Relaxed point defects in Cu6GaO8 (Fm-3m)

Each is one defect in a periodic cell, named by the atoms that it adds and removes. Nearby atoms may have rearranged, and its site needn't be the most stable one. Unless it was free, the lattice is the bulk crystal's, which may come from another functional.

One O vacancy (Cu36Ga6O47, net moment 5.8 μB), relaxed in r2SCAN:
89
Lattice="-9.0484 4.413 4.413 -18.0944 0.0024 0.0024 -13.5738 4.1616 17.9008" pbc="T T T"
O -7.725 1.118 1.241
O -16.741 1.123 1.264
Cu -18.034 2.198 2.207
Cu -4.519 2.188 2.234
O -21.298 1.254 3.148
O -12.207 1.311 3.101
O -14.68 1.219 3.208
O -5.694 1.15 3.26
O -16.79 3.187 3.288
O -7.755 3.162 3.342
Cu -20.297 2.2 4.409
Cu -11.216 2.245 4.391
Ga -27.061 4.416 4.441
Cu -15.77 2.058 4.508
Cu -6.721 2.104 4.55
O -19.222 3.133 5.653
O -10.157 3.118 5.682
O -16.748 3.019 5.781
O -7.687 3.035 5.866
Cu -20.258 4.429 6.572
Cu -11.248 4.381 6.612
Cu -18.06 2.119 6.706
Cu -13.565 2.051 6.702
Cu -9.008 2.097 6.733
Cu -15.774 4.305 6.709
Cu -22.588 2.129 6.768
Cu -24.801 4.318 6.795
O -21.294 3.237 7.629
O -12.314 3.171 7.667
O -14.818 3.041 7.756
O -23.798 3.114 7.991
Ga -22.465 4.456 8.781
Cu -20.446 2.118 8.93
Cu -11.339 2.093 8.909
Ga -13.54 4.32 8.917
O -21.307 5.619 10.003
O -21.644 3.104 10.12
O -23.819 5.248 10.131
O -30.373 5.588 10.061
O -14.898 2.989 10.24
O -12.39 3.055 10.192
O -14.778 5.465 10.205
Cu -29.437 4.33 11.143
Cu -20.467 4.296 11.1
Cu -24.896 4.149 11.177
Cu -15.889 4.273 11.202
O -19.361 5.531 12.035
O -25.905 5.539 12.089
O -28.391 5.598 12.087
O -19.53 3.036 12.167
O -25.979 3.068 12.249
O -16.988 3.054 12.199
O -10.405 3.077 12.235
O -16.878 5.556 12.182
Ga -27.243 4.26 13.415
Ga -18.178 4.262 13.358
Cu -24.933 6.463 13.379
Cu -33.875 6.502 13.558
O -28.537 5.417 14.578
O -25.987 5.436 14.589
O -19.385 5.436 14.559
O -16.862 5.501 14.665
Cu -31.865 6.506 15.515
Cu -24.922 4.22 15.626
Cu -15.855 4.271 15.632
Cu -27.281 6.445 15.59
Cu -22.667 6.456 15.594
Cu -18.183 6.475 15.625
Cu -29.463 4.18 15.71
Cu -20.369 4.184 15.652
O -23.94 5.506 16.522
O -33.047 5.592 16.51
O -30.542 5.438 16.649
O -21.44 5.458 16.607
Cu -24.909 6.454 17.815
Ga -22.571 4.158 17.879
Cu -33.967 6.444 17.872
Cu -29.455 6.372 17.861
Cu -20.388 6.387 17.888
O -32.852 5.377 19.018
O -23.796 5.417 18.997
O -28.384 7.335 19.071
O -25.881 7.429 19.103
O -19.366 7.321 19.168
O -34.984 7.351 19.156
Cu -27.095 6.412 20.065
Cu -22.565 6.379 20.107
O -32.896 7.426 21.052
O -23.834 7.498 21.052
